Relaxed point defects in Sc2Te3 (Fddd)

Each is one defect in a periodic cell, named by the atoms that it adds and removes. Nearby atoms may have rearranged, and its site needn't be the most stable one. Unless it was free, the lattice is the bulk crystal's, which may come from another functional.

One Sc vacancy (Sc23Te36, net moment 1.1 μB), relaxed in r2SCAN+rVV10:
59
Lattice="0 11.6613 0 0 -5.8307 -12.3406 -12.3824 5.8307 0" pbc="T T T"
Te -7.22 -1.463 -11.307
Te -3.1 -1.452 -11.307
Sc -11.351 1.458 -11.282
Sc -3.063 1.483 -11.344
Te -7.229 4.343 -11.304
Te -11.349 4.372 -11.311
Te -3.091 4.403 -11.304
Sc -7.257 7.263 -11.344
Te -11.353 10.205 -11.311
Sc -5.16 -1.458 -9.254
Sc -1.026 -1.446 -9.255
Te -5.172 1.458 -9.267
Te -1.013 1.466 -9.258
Sc -9.287 4.364 -9.259
Sc -5.16 4.373 -9.266
Sc -1.032 4.382 -9.26
Te -9.307 7.28 -9.258
Te -5.148 7.288 -9.267
Sc -9.294 10.193 -9.255
Te -9.266 1.45 -9.236
Te -1.053 7.296 -9.236
Te -3.083 -1.463 -7.204
Sc -3.106 1.457 -7.219
Te -11.347 4.386 -7.209
Te -7.22 4.366 -7.199
Te -3.1 4.381 -7.2
Sc -7.214 7.289 -7.219
Te -11.355 10.191 -7.209
Te -7.237 10.209 -7.204
Sc -11.351 13.119 -7.156
Sc -1.003 -1.426 -5.088
Te -5.178 1.461 -5.135
Te -1.052 1.498 -5.146
Sc -5.16 4.373 -5.11
Te -9.268 7.249 -5.146
Te -5.142 7.285 -5.134
Te -0.981 7.343 -5.099
Sc -9.317 10.172 -5.087
Te -9.34 13.066 -5.099
Sc -3.099 1.467 -3.086
Te -11.346 4.39 -3.096
Te -7.25 4.367 -3.081
Te -3.07 4.379 -3.081
Sc -11.351 7.288 -3.081
Sc -7.222 7.279 -3.086
Te -11.356 10.187 -3.096
Te -7.186 10.184 -3.094
Te -3.134 10.223 -3.094
Sc -3.045 7.305 -3.049
Sc -7.275 13.102 -3.049
Sc -9.31 10.231 -1.093
Sc -1.01 10.176 -1.094
Te -1.035 1.468 -1.022
Sc -5.16 4.373 -1.05
Te -9.285 7.278 -1.022
Te -5.168 7.288 -1.036
Te -1.031 7.31 -1.044
Te -9.288 13.097 -1.044
Te -5.152 13.12 -1.036

Mg in place of one Sc atom (MgSc47Te72, charge -1), relaxed in r2SCAN+rVV10:
120
Lattice="-8.2549 -5.8307 12.3406 8.2549 -5.8307 12.3406 4.1275 11.6613 12.3406" pbc="T T T"
Sc -1.024 -1.452 3.084
Te 1.033 -1.469 5.146
Sc 1.031 1.457 5.156
Sc 3.09 -1.454 7.249
Te 3.121 1.44 7.189
Te -1.058 1.468 7.19
Sc -3.092 -4.369 9.249
Mg 1.029 1.448 9.193
Sc 1.044 -4.36 9.272
Te -3.064 -1.459 9.259
Te 1.017 -1.492 9.266
Te 5.201 -1.469 9.258
Te 1.048 4.399 9.265
Te -5.158 -4.376 11.311
Te -1.033 -4.376 11.316
Te 3.108 -4.393 11.319
Te 7.227 -4.372 11.314
Sc 3.097 -1.459 11.275
Te 3.102 1.44 11.316
Te -1.042 1.477 11.315
Te 3.098 7.289 11.317
Sc -7.222 -4.373 13.408
Sc 1.037 -4.372 13.396
Te -3.099 -1.462 13.374
Te 1.032 -1.458 13.374
Te 5.166 -1.474 13.379
Sc 5.14 1.445 13.376
Sc -3.079 1.465 13.376
Te 1.032 4.367 13.372
Te 5.159 4.373 13.373
Sc 1.028 7.283 13.395
Sc -5.159 -7.285 15.446
Sc 3.097 -7.287 15.44
Te -5.136 -4.373 15.433
Te -1.059 -4.374 15.427
Te 3.121 -4.373 15.433
Te 7.201 -4.373 15.434
Sc -5.163 -1.46 15.42
Sc -1.03 -1.456 15.433
Sc 3.101 -1.453 15.416
Sc 7.22 -1.458 15.445
Te -1.002 1.457 15.431
Te 3.061 1.459 15.429
Te 7.249 1.456 15.422
Sc -1.034 4.37 15.411
Sc 3.092 4.37 15.432
Sc 7.221 4.366 15.416
Te 3.123 7.288 15.427
Te -3.091 -7.291 17.48
Te 1.032 -7.296 17.483
Te 5.161 -7.287 17.484
Sc 1.029 -4.373 17.464
Te -3.095 -1.463 17.48
Te 1.031 -1.453 17.481
Te 5.154 -1.458 17.482
Te 9.289 -1.452 17.487
Sc -3.099 1.457 17.451
Sc 5.16 1.454 17.451
Te 1.028 4.365 17.482
Te 5.155 4.378 17.479
Sc 1.035 7.285 17.458
Te -1.034 -4.376 19.541
Te 3.095 -4.372 19.54
Te -5.159 1.454 19.541
Te -1.033 1.46 19.542
Te 3.091 1.454 19.542
Te 7.215 1.47 19.541
Te -1.031 7.285 19.545
Te 3.095 7.289 19.542
Te 7.23 7.273 19.54
Sc 3.1 -7.285 19.574
Sc -1.035 -1.463 19.569
Sc 7.231 -1.467 19.588
Sc 3.095 4.372 19.571
Sc 1.033 -10.208 21.611
Te 1.003 -7.293 21.597
Sc -3.124 -4.386 21.607
Sc 1.031 -4.375 21.582
Sc 5.185 -4.365 21.608
Te -3.127 -1.461 21.597
Te 1.058 -1.456 21.596
Te 5.118 -1.452 21.599
Sc -3.1 1.448 21.587
Sc 9.274 1.437 21.612
Sc 1.029 1.458 21.607
Sc 5.162 1.452 21.588
Te -3.063 4.368 21.6
Te 1.001 4.374 21.6
Te 5.185 4.368 21.597
Te 9.262 4.371 21.6
Sc 9.285 7.288 21.588
Sc 3.099 -7.284 23.626
Te -1.032 -4.375 23.644
Te 3.092 -4.37 23.647
Sc -1.037 -1.464 23.624
Sc 7.224 -1.458 23.613
Sc 3.097 4.372 23.626
Sc 11.351 4.372 23.627
Te -1.034 1.459 23.654
Te 3.09 1.453 23.653
Te 7.211 1.475 23.663
Te 1.031 -7.286 25.715
Te 1.032 -1.463 25.714
Te 5.153 -1.444 25.719
Sc 1.03 1.455 25.741
Te -3.092 4.368 25.716
Te 1.031 4.373 25.715
Te 5.158 4.367 25.717
Te 9.291 4.374 25.72
Te 3.069 -4.374 27.763
Sc 3.1 -1.464 27.778
Te -1.061 1.454 27.769
Te 3.125 1.454 27.767
Te 7.196 1.457 27.772
Sc 3.092 4.371 27.761
Te 1.033 -1.467 29.823
Te 5.162 -1.453 29.827
Sc 1.032 1.457 29.799
Sc 3.096 -1.462 31.913
Te 3.103 1.458 31.882

One interstitial H atom (HSc48Te72, charge +1), loosely relaxed in r2SCAN+rVV10:
121
Lattice="-8.2549 -5.8307 12.3406 8.2549 -5.8307 12.3406 4.1275 11.6613 12.3406" pbc="T T T"
Te 1.041 -1.459 5.143
Sc 1.048 1.461 5.214
Sc 3.099 -1.457 7.235
Te -1.038 1.458 7.216
Te 3.124 1.466 7.22
Te -3.067 -1.452 9.244
Sc 1.02 -4.374 9.256
Te 1.002 -1.457 9.253
Te 5.187 -1.46 9.264
Sc 1.039 1.461 9.255
Te 1.058 4.374 9.258
Te -5.128 -4.377 11.281
Te -1.056 -4.366 11.295
Te 3.09 -4.379 11.303
Te 7.219 -4.372 11.29
Sc 3.091 -1.454 11.284
Te -1.03 1.458 11.308
Te 3.086 1.462 11.329
Te 3.095 7.281 11.314
Sc -7.201 -4.379 13.288
Sc 1.007 -4.373 13.333
Te -3.1 -1.46 13.374
Te 1.017 -1.454 13.365
Te 5.156 -1.473 13.376
Sc 5.156 1.449 13.407
Sc -3.093 1.468 13.393
Te 1.033 4.379 13.371
Te 5.155 4.366 13.374
Sc 1.033 7.299 13.4
Sc 3.088 -7.276 15.436
Te -5.072 -4.369 15.426
H -3.159 -4.372 15.424
Te -1.126 -4.371 15.425
Te 3.041 -4.366 15.425
Te 7.314 -4.376 15.421
Sc 7.228 -1.462 15.433
Sc -5.165 -1.372 15.414
Sc -1.034 -1.392 15.433
Sc 3.086 -1.45 15.413
Te 7.253 1.44 15.428
Te -1.002 1.486 15.43
Te 3.057 1.458 15.426
Sc 7.217 4.336 15.417
Sc -1.028 4.403 15.419
Sc 3.092 4.375 15.437
Te 3.133 7.29 15.422
Sc 3.107 10.198 15.407
Sc 1.037 7.295 17.44
Te -3.099 -7.288 17.47
Te 1.02 -7.287 17.484
Te 5.161 -7.273 17.467
Sc 1.008 -4.367 17.518
Te -3.101 -1.461 17.475
Te 1.02 -1.451 17.483
Te 5.16 -1.473 17.47
Te 9.296 -1.453 17.484
Sc 5.15 1.449 17.454
Sc -3.1 1.465 17.466
Te 1.03 4.377 17.481
Te 5.159 4.368 17.48
Te 3.092 -4.362 19.541
Te 3.092 1.45 19.543
Te -5.164 1.451 19.544
Te -1.034 1.464 19.542
Te 7.222 1.464 19.538
Te -1.036 7.29 19.519
Te 3.108 7.294 19.519
Te 7.215 7.285 19.538
Sc 3.097 -7.285 19.559
Te -1.057 -4.377 19.552
Sc -1.039 -1.453 19.577
Sc 7.219 -1.446 19.571
Sc 3.098 4.369 19.564
Sc 1.041 7.286 21.546
Te 1.003 -7.284 21.589
Sc -3.092 -4.37 21.642
Sc 1.021 -4.369 21.589
Sc 5.151 -4.367 21.618
Te -3.13 -1.457 21.605
Te 1.056 -1.456 21.598
Te 5.13 -1.457 21.598
Sc -3.099 1.456 21.59
Sc 1.029 1.458 21.608
Sc 5.159 1.458 21.587
Sc 9.28 1.458 21.611
Te -3.065 4.373 21.596
Te 1 4.373 21.588
Te 5.189 4.371 21.593
Te 9.258 4.376 21.6
Sc 9.279 7.287 21.57
Sc 3.097 -7.284 23.609
Sc -1.036 -1.461 23.63
Sc 7.224 -1.447 23.63
Sc 3.092 4.369 23.61
Sc 11.349 4.362 23.62
Te -1.024 -4.382 23.667
Te 3.087 -4.365 23.653
Te -1.037 1.458 23.655
Te 3.096 1.454 23.65
Te 7.218 1.469 23.658
Te 1.038 -7.289 25.703
Te 1.031 -1.469 25.713
Te 5.157 -1.448 25.718
Sc 1.029 1.445 25.727
Te -3.081 4.365 25.699
Te 1.03 4.375 25.718
Te 5.15 4.372 25.704
Te 9.288 4.392 25.719
Te 3.061 -4.341 27.764
Sc 3.091 -1.447 27.779
Te -1.066 1.42 27.767
Te 3.126 1.445 27.764
Te 7.189 1.476 27.763
Sc -1.036 4.286 27.772
Sc 3.101 4.319 27.756
Te 1.027 -1.466 29.824
Te 5.158 -1.451 29.822
Sc 1.031 1.446 29.8
Sc 3.096 -1.46 31.911
Te 3.096 1.466 31.882
Sc 5.169 1.459 33.929

One interstitial H atom (HSc48Te72, charge -1), relaxed in r2SCAN+rVV10:
121
Lattice="-8.2549 -5.8307 12.3406 8.2549 -5.8307 12.3406 4.1275 11.6613 12.3406" pbc="T T T"
Te 0.988 -1.452 5.09
Sc 1.032 1.452 5.111
Sc 3.051 -1.447 7.188
Te -1.034 1.469 7.214
Te 3.091 1.477 7.197
Te 0.987 -1.441 9.248
Te 5.153 -1.44 9.223
Sc 1.027 1.478 9.247
Sc -3.134 -4.369 9.267
Sc 1.014 -4.358 9.263
Te -3.062 -1.454 9.261
Te 1.06 4.393 9.265
Te 7.208 -4.21 11.223
Te -5.194 -4.386 11.329
Te -1.046 -4.365 11.314
Te 3.081 -4.355 11.303
Sc 3.086 -1.442 11.271
Te -1.04 1.457 11.314
Te 3.092 1.478 11.313
Te 3.093 7.365 11.331
H 7.468 -6.007 13.364
Sc -7.44 -4.624 13.406
Sc 1.021 -4.361 13.397
Te -3.105 -1.468 13.366
Te 5.15 -1.451 13.367
Te 1.026 -1.441 13.373
Sc -3.107 1.45 13.402
Sc 5.16 1.468 13.4
Te 1.023 4.352 13.371
Te 5.169 4.384 13.376
Sc 1.034 7.272 13.399
Sc 3.166 10.352 15.093
Sc -1.027 -7.286 15.428
Te -5.202 -4.387 15.376
Te -1.07 -4.365 15.431
Te 3.112 -4.355 15.422
Sc -5.184 -1.487 15.396
Sc -1.045 -1.451 15.436
Sc 3.094 -1.434 15.418
Sc 7.238 -1.429 15.425
Te -1.013 1.46 15.434
Te 3.069 1.485 15.425
Te 7.261 1.476 15.421
Sc -1.033 4.379 15.427
Sc 3.092 4.428 15.431
Sc 7.236 4.387 15.43
Te 3.124 7.338 15.401
Sc -5.141 -7.27 15.469
Sc 3.088 -7.286 15.471
Te 7.111 -4.312 15.559
Te 5.205 -7.276 17.415
Sc 1.047 7.32 17.426
Te -3.073 -7.286 17.509
Te 1.024 -7.28 17.505
Sc 1.029 -4.359 17.452
Te -3.107 -1.466 17.482
Te 1.025 -1.437 17.482
Te 5.158 -1.434 17.486
Te 9.294 -1.44 17.484
Sc -3.111 1.454 17.461
Sc 5.165 1.479 17.453
Te 1.037 4.382 17.485
Te 5.158 4.397 17.483
Sc 3.154 -7.278 19.528
Te -1.035 -4.366 19.54
Te 3.106 -4.351 19.529
Te 3.095 1.464 19.536
Te 7.226 1.48 19.545
Te -1.023 7.293 19.522
Te 7.195 7.291 19.524
Sc -1.042 -1.446 19.573
Sc 7.229 -1.442 19.573
Te -5.166 1.466 19.56
Te -1.045 1.474 19.552
Sc 3.095 4.39 19.575
Te 3.079 7.305 19.553
Sc 1.055 -10.197 21.593
Te 1.028 -7.276 21.555
Sc -3.101 -4.36 21.604
Sc 1.04 -4.378 21.578
Sc 5.154 -4.37 21.608
Te 1.063 -1.459 21.592
Te 5.126 -1.453 21.594
Te -3.127 -1.444 21.608
Sc -3.114 1.493 21.614
Sc 1.036 1.461 21.604
Sc 5.159 1.465 21.586
Sc 9.29 1.502 21.633
Te -3.092 4.397 21.65
Te 1.003 4.373 21.602
Te 5.195 4.384 21.601
Sc 9.265 7.286 21.557
Te 9.314 4.403 21.673
Sc 3.068 -7.315 23.627
Te -1.031 -4.385 23.647
Sc -1.026 -1.465 23.626
Sc 7.217 -1.454 23.626
Sc 3.1 4.375 23.63
Te 3.086 -4.38 23.656
Te -1.01 1.446 23.653
Te 3.101 1.456 23.651
Te 7.204 1.455 23.656
Sc 11.397 4.547 23.866
Te -2.799 4.113 25.631
Te 1.008 -7.411 25.71
Te 1.042 -1.465 25.716
Te 5.155 -1.462 25.72
Te 9.132 4.328 25.653
Te 1.066 4.373 25.727
Te 5.156 4.384 25.724
Sc 1.049 1.456 25.757
Te 3.057 -4.382 27.767
Sc 3.096 -1.464 27.791
Te -1.035 1.448 27.791
Te 3.14 1.455 27.776
Te 7.183 1.452 27.773
Te 1.039 -1.473 29.84
Te 5.16 -1.461 29.834
Sc 1.042 1.45 29.807
Te 3.1 1.469 31.874
Sc 3.099 -1.442 31.955

One interstitial Li atom (LiSc48Te72, charge +1), relaxed in r2SCAN+rVV10:
121
Lattice="-8.2549 -5.8307 12.3406 8.2549 -5.8307 12.3406 4.1275 11.6613 12.3406" pbc="T T T"
Te 1.03 -1.459 5.147
Sc 1.051 1.464 5.145
Sc 3.099 -1.461 7.231
Te -1.037 1.453 7.196
Te 3.101 1.462 7.208
Sc 1.022 1.463 9.246
Te -3.066 -1.458 9.252
Te 0.993 -1.461 9.251
Te 5.186 -1.462 9.264
Te 1.062 4.372 9.257
Te -5.157 -4.378 11.304
Te -1.037 -4.367 11.307
Te 3.08 -4.376 11.296
Te 7.237 -4.369 11.295
Sc 3.075 -1.438 11.27
Te -1.033 1.454 11.309
Te 3.089 1.469 11.317
Te 3.099 7.28 11.31
Li 5.163 -4.373 13.345
Sc -7.188 -4.371 13.403
Sc 0.994 -4.374 13.405
Te -3.094 -1.463 13.37
Te 1.03 -1.456 13.376
Te 5.158 -1.443 13.375
Sc -3.097 1.458 13.399
Sc 5.164 1.49 13.395
Te 1.033 4.357 13.369
Te 5.158 4.386 13.373
Sc 1.026 7.256 13.386
Sc -5.154 -7.289 15.437
Te -5.126 -4.37 15.438
Te -1.07 -4.372 15.439
Te 3.107 -4.374 15.441
Te 7.21 -4.368 15.441
Sc -1.039 -1.452 15.442
Sc -5.153 -1.448 15.416
Sc 3.079 -1.432 15.436
Te -0.999 1.454 15.425
Te 3.07 1.463 15.423
Te 7.253 1.466 15.425
Sc -1.036 4.361 15.414
Sc 3.094 4.375 15.442
Sc 7.228 4.385 15.417
Te 3.123 7.287 15.415
Sc 3.111 10.184 15.429
Sc 7.245 -1.425 15.459
Sc 1.03 7.285 17.444
Te -3.094 -7.286 17.485
Te 1.022 -7.295 17.49
Te 5.157 -7.284 17.475
Sc 1.008 -4.373 17.485
Te -3.1 -1.463 17.486
Te 1.031 -1.454 17.491
Te 5.16 -1.463 17.481
Te 9.296 -1.447 17.494
Sc -3.095 1.459 17.455
Sc 5.16 1.461 17.462
Te 1.028 4.367 17.481
Te 5.161 4.378 17.482
Te -1.042 -4.379 19.548
Te 3.093 -4.365 19.538
Te 3.094 1.449 19.539
Te -5.159 1.452 19.543
Te -1.025 1.463 19.539
Te 7.226 1.466 19.541
Te -1.032 7.283 19.53
Te 3.093 7.295 19.531
Te 7.214 7.28 19.532
Sc 3.096 -7.284 19.572
Sc -1.038 -1.453 19.579
Sc 7.22 -1.455 19.576
Sc 3.095 4.367 19.566
Sc 9.286 7.283 21.546
Te 1 -7.291 21.597
Sc -3.095 -4.371 21.62
Sc 1.032 -4.372 21.59
Sc 5.155 -4.372 21.609
Te -3.129 -1.459 21.604
Te 1.064 -1.46 21.596
Te 5.125 -1.457 21.597
Sc -3.088 1.452 21.581
Sc 1.033 1.456 21.61
Sc 5.158 1.456 21.584
Sc 9.284 1.453 21.605
Te -3.056 4.376 21.591
Te 1.003 4.372 21.593
Te 5.191 4.375 21.596
Te 9.261 4.374 21.6
Sc 1.031 7.286 21.578
Sc 5.133 7.28 21.583
Sc 3.099 -7.283 23.621
Sc -1.026 -1.452 23.626
Sc 7.218 -1.46 23.622
Sc 3.092 4.368 23.619
Sc 11.37 4.353 23.605
Te -1.03 -4.375 23.658
Te 3.091 -4.367 23.654
Te -1.033 1.464 23.653
Te 3.101 1.454 23.652
Te 7.221 1.462 23.653
Te 1.029 -7.288 25.712
Te 1.035 -1.462 25.711
Te 5.157 -1.455 25.711
Sc 1.034 1.458 25.735
Te -3.095 4.371 25.712
Te 1.03 4.38 25.711
Te 5.161 4.372 25.71
Te 9.288 4.359 25.712
Te 3.064 -4.371 27.767
Sc 3.096 -1.457 27.777
Te -1.064 1.462 27.763
Te 3.129 1.458 27.764
Te 7.191 1.451 27.758
Sc 7.2 4.346 27.795
Sc 3.09 4.369 27.754
Te 1.03 -1.465 29.824
Te 5.163 -1.451 29.824
Sc 1.033 1.455 29.783
Sc 3.098 -1.462 31.903
Te 3.103 1.466 31.873
Sc 5.182 1.463 33.922

One interstitial Mg atom (MgSc48Te72, charge +2), relaxed in r2SCAN+rVV10:
121
Lattice="-8.2549 -5.8307 12.3406 8.2549 -5.8307 12.3406 4.1275 11.6613 12.3406" pbc="T T T"
Te 1.031 -1.455 5.154
Sc 1.065 1.468 5.168
Sc 3.105 -1.461 7.233
Te -1.038 1.453 7.192
Te 3.103 1.462 7.212
Te -3.063 -1.459 9.249
Te 0.987 -1.463 9.244
Sc 1.014 1.472 9.246
Te 5.188 -1.462 9.269
Te 1.069 4.374 9.258
Te -5.156 -4.378 11.298
Te -1.037 -4.363 11.299
Te 3.088 -4.374 11.304
Te 7.23 -4.365 11.304
Sc 3.055 -1.416 11.253
Te -1.03 1.452 11.311
Te 3.086 1.476 11.323
Te 3.103 7.28 11.312
Sc -7.15 -4.369 13.408
Sc 0.959 -4.374 13.408
Mg 5.158 -4.37 13.356
Te -3.091 -1.466 13.367
Te 1.03 -1.456 13.376
Te 5.159 -1.456 13.375
Sc -3.095 1.457 13.401
Sc 5.171 1.515 13.387
Te 1.035 4.352 13.368
Te 5.158 4.394 13.372
Sc 1.021 7.233 13.374
Sc -5.146 -7.29 15.438
Te 3.113 -4.376 15.431
Te 7.205 -4.365 15.43
Sc -5.143 -1.439 15.415
Sc -1.046 -1.448 15.443
Te -0.992 1.451 15.425
Te 3.076 1.465 15.415
Te 7.256 1.476 15.419
Sc -1.04 4.348 15.413
Sc 3.096 4.376 15.445
Sc 7.234 4.397 15.417
Te 3.119 7.287 15.404
Sc 3.128 10.163 15.444
Te -5.119 -4.367 15.453
Te -1.073 -4.373 15.454
Sc 3.065 -1.407 15.452
Sc 7.27 -1.394 15.479
Sc 1.028 7.283 17.438
Te -3.091 -7.283 17.487
Te 1.011 -7.291 17.5
Te 5.153 -7.281 17.468
Sc 0.996 -4.372 17.51
Te -3.1 -1.462 17.49
Te 1.03 -1.456 17.497
Te 5.166 -1.464 17.477
Te 9.308 -1.446 17.504
Sc -3.092 1.461 17.453
Sc 5.164 1.465 17.467
Te 1.029 4.367 17.479
Te 5.163 4.382 17.481
Te 3.096 -4.362 19.534
Te 3.095 1.448 19.536
Te -5.155 1.456 19.542
Te -1.019 1.467 19.536
Te 7.23 1.467 19.539
Te -1.035 7.283 19.521
Te 3.094 7.297 19.521
Te 7.205 7.279 19.52
Sc 3.098 -7.281 19.575
Te -1.044 -4.379 19.552
Sc 7.221 -1.452 19.584
Sc -1.042 -1.448 19.589
Sc 3.096 4.364 19.564
Sc 9.287 7.284 21.505
Te 0.998 -7.291 21.599
Sc -3.092 -4.365 21.626
Sc 1.037 -4.367 21.594
Sc 5.157 -4.37 21.613
Te -3.134 -1.458 21.609
Te 1.068 -1.459 21.596
Te 5.122 -1.455 21.595
Sc -3.078 1.45 21.576
Sc 1.035 1.457 21.611
Sc 5.157 1.457 21.582
Sc 9.287 1.454 21.601
Te -3.047 4.384 21.586
Te 1.001 4.375 21.59
Te 5.195 4.382 21.597
Te 9.264 4.379 21.601
Sc 1.031 7.286 21.567
Sc 5.118 7.274 21.563
Sc 3.104 -7.277 23.619
Sc 7.216 -1.462 23.618
Sc -1.021 -1.447 23.624
Sc 11.389 4.337 23.586
Sc 3.088 4.365 23.614
Te -1.027 -4.377 23.662
Te 3.092 -4.365 23.657
Te -1.033 1.468 23.654
Te 3.104 1.456 23.654
Te 7.224 1.465 23.652
Te 1.031 -7.289 25.713
Te 1.038 -1.459 25.71
Te 5.159 -1.456 25.708
Sc 1.035 1.459 25.734
Te -3.092 4.374 25.713
Te 1.028 4.385 25.709
Te 5.16 4.376 25.709
Te 9.288 4.375 25.714
Te 7.188 1.444 27.75
Te 3.064 -4.37 27.767
Sc 3.1 -1.457 27.776
Te -1.068 1.468 27.763
Te 3.135 1.46 27.763
Sc 7.176 4.318 27.812
Sc 3.083 4.363 27.751
Te 1.031 -1.462 29.825
Te 5.166 -1.449 29.826
Sc 1.035 1.456 29.77
Sc 3.102 -1.462 31.897
Te 3.111 1.472 31.863
Sc 5.196 1.471 33.904

One interstitial Cl atom (ClSc24Te36, charge -1), relaxed in r2SCAN+rVV10:
61
Lattice="0 -11.6613 0 0 -5.8307 12.3406 -12.3824 -5.8307 0" pbc="T T T"
Te -3.437 -13.608 0.931
Te -7.264 -13.163 1.033
Te -11.385 -13.11 1.039
Cl -1.806 -11.141 1.006
Te -3.033 -7.524 1.048
Te -11.37 -7.276 1.033
Te -7.179 -7.324 1.027
Sc -11.735 -16.018 1.114
Sc -7.176 -10.243 1.057
Sc -3.059 -4.674 1.069
Sc -1.263 -12.883 2.859
Te -9.336 -16.034 2.978
Sc -5.236 -13.236 3.116
Sc -9.312 -13.137 3.073
Te -5.058 -10.307 3.058
Te -9.274 -10.204 3.064
Sc -5.111 -7.367 3.073
Sc -9.282 -7.275 3.097
Te -5.209 -4.509 3.098
Te -0.998 -4.315 3.075
Sc -0.971 -7.206 3.177
Te -0.956 -10.059 3.642
Te -11.339 -18.915 5.099
Te -3.118 -13.139 5.098
Sc -7.139 -10.222 5.057
Te -7.186 -7.307 5.109
Sc -3.079 -4.397 5.079
Te -7.25 -13.146 5.157
Te -11.263 -13.049 5.206
Te -3.078 -7.292 5.183
Sc -11.123 -16.003 5.263
Te -9.174 -10.204 7.102
Te -0.988 -4.364 7.096
Sc -9.259 -18.935 7.173
Te -5.162 -16.033 7.17
Sc -5.152 -13.12 7.215
Te -5.138 -10.209 7.215
Te -9.172 -16.004 7.291
Te -0.959 -10.179 7.295
Sc -0.987 -7.265 7.275
Sc -3.06 -16.006 9.129
Sc -11.157 -10.224 9.073
Te -7.174 -18.979 9.249
Te -11.306 -18.897 9.188
Te -3.046 -13.095 9.206
Sc -7.145 -16.065 9.329
Sc -11.309 -15.996 9.307
Te -7.225 -13.154 9.267
Sc -7.217 -10.23 9.272
Sc -3.06 -10.185 9.297
Te -3.127 -7.243 9.251
Te -11.364 -13.087 9.364
Te -0.815 -15.708 10.867
Sc -9.287 -18.98 11.258
Te -5.064 -16.109 11.312
Te -9.237 -16.047 11.348
Sc -5.113 -13.196 11.277
Te -5.156 -10.321 11.303
Te -9.307 -10.208 11.307
Te -1.026 -10.084 11.33
Sc -1.191 -7.009 11.432

One interstitial Cl atom (ClSc24Te36, charge +1), relaxed in r2SCAN+rVV10:
61
Lattice="0 -11.6613 0 0 -5.8307 12.3406 -12.3824 -5.8307 0" pbc="T T T"
Sc -11.37 -16.111 0.841
Te -3.108 -13.115 1.031
Te -11.355 -7.356 1.011
Te -7.191 -7.419 1.019
Te -3.078 -7.288 1.02
Te -11.252 -13.21 1.12
Te -7.296 -13.192 1.113
Sc -7.22 -10.279 1.072
Sc -3.137 -4.376 1.074
Cl -9.039 -16.404 1.829
Te -0.956 -10.221 2.994
Sc -1.021 -13.15 3.053
Sc -5.148 -13.109 3.102
Te -5.095 -10.215 3.058
Te -9.313 -10.107 3.078
Sc -5.146 -7.312 3.052
Sc -1.039 -7.293 3.095
Sc -9.247 -6.996 3.111
Te -5.236 -4.38 3.068
Te -1.017 -4.391 3.068
Sc -9.271 -12.956 3.242
Te -8.89 -15.867 4.442
Te -11.348 -18.931 5.12
Te -3.077 -13.125 5.129
Sc -7.197 -10.132 5.085
Te -3.116 -7.309 5.123
Sc -3.137 -4.381 5.07
Te -11.44 -13.089 5.198
Te -7.135 -12.965 5.212
Te -7.159 -7.29 5.175
Sc -11.615 -16.022 5.255
Te -9.287 -10.211 7.135
Te -1.098 -4.357 7.144
Sc -9.273 -19.001 7.212
Te -5.184 -16.017 7.174
Te -5.117 -10.171 7.191
Sc -1.109 -7.276 7.241
Te -9.282 -16.017 7.259
Sc -5.103 -13.086 7.259
Te -1.151 -10.221 7.284
Sc -11.436 -10.185 9.125
Te -11.385 -18.912 9.222
Sc -3.135 -16.029 9.209
Te -11.366 -13.117 9.239
Sc -7.198 -10.208 9.181
Te -7.193 -18.951 9.254
Sc -11.481 -15.998 9.319
Sc -7.112 -16.032 9.315
Te -7.235 -13.124 9.255
Te -3.04 -13.114 9.294
Sc -3.194 -10.2 9.338
Te -3.172 -7.278 9.284
Te -9.368 -10.207 11.055
Te -9.281 -16.043 11.242
Te -1.055 -16.011 11.248
Sc -9.3 -18.954 11.252
Te -5.118 -16.063 11.335
Sc -5.154 -13.125 11.294
Te -1.069 -10.218 11.341
Sc -1.065 -7.289 11.283
Te -5.24 -10.203 11.353

One interstitial S atom (SSc24Te36, charge -2), relaxed in r2SCAN+rVV10:
61
Lattice="0 -11.6613 0 0 -5.8307 12.3406 -12.3824 -5.8307 0" pbc="T T T"
Te -3.461 -13.564 0.912
Te -7.27 -13.159 1.037
Te -11.383 -13.131 1.039
S -1.698 -11.207 1
Te -3.04 -7.498 1.046
Te -11.281 -7.346 1.018
Te -7.169 -7.324 1.03
Sc -11.739 -16.078 1.104
Sc -7.172 -10.242 1.058
Sc -3.06 -4.624 1.078
Sc -1.219 -12.875 2.815
Te -9.324 -16.036 3.002
Sc -5.213 -13.236 3.111
Sc -9.317 -13.141 3.075
Te -5.067 -10.298 3.063
Te -9.266 -10.209 3.071
Sc -5.107 -7.359 3.075
Sc -9.291 -7.268 3.096
Te -5.21 -4.501 3.109
Te -1.002 -4.325 3.079
Sc -0.969 -7.225 3.167
Te -1.001 -10.052 3.633
Te -11.341 -18.921 5.103
Te -3.111 -13.142 5.096
Sc -7.149 -10.221 5.067
Te -7.188 -7.311 5.115
Sc -3.074 -4.391 5.081
Sc -11.158 -16.01 5.228
Te -11.264 -13.052 5.201
Te -7.246 -13.143 5.153
Te -3.082 -7.285 5.185
Te -9.195 -10.197 7.118
Te -0.984 -4.369 7.1
Sc -9.269 -18.936 7.177
Te -5.161 -16.032 7.175
Sc -5.146 -13.12 7.2
Te -5.146 -10.208 7.219
Te -9.194 -16.007 7.279
Te -0.968 -10.178 7.295
Sc -0.99 -7.266 7.271
Sc -3.05 -16.011 9.137
Sc -11.192 -10.234 9.114
Te -11.315 -18.896 9.196
Te -3.055 -13.088 9.199
Te -3.115 -7.242 9.249
Te -7.181 -18.972 9.251
Sc -7.156 -16.056 9.316
Sc -11.315 -15.997 9.302
Te -7.22 -13.151 9.262
Te -11.356 -13.089 9.345
Sc -7.228 -10.229 9.273
Sc -3.058 -10.177 9.3
Te -0.854 -15.676 10.888
Sc -9.294 -18.979 11.266
Te -5.078 -16.095 11.304
Te -9.236 -16.049 11.345
Sc -5.106 -13.179 11.285
Te -5.161 -10.304 11.298
Te -9.304 -10.21 11.31
Te -1.031 -10.097 11.334
Sc -1.168 -6.997 11.467
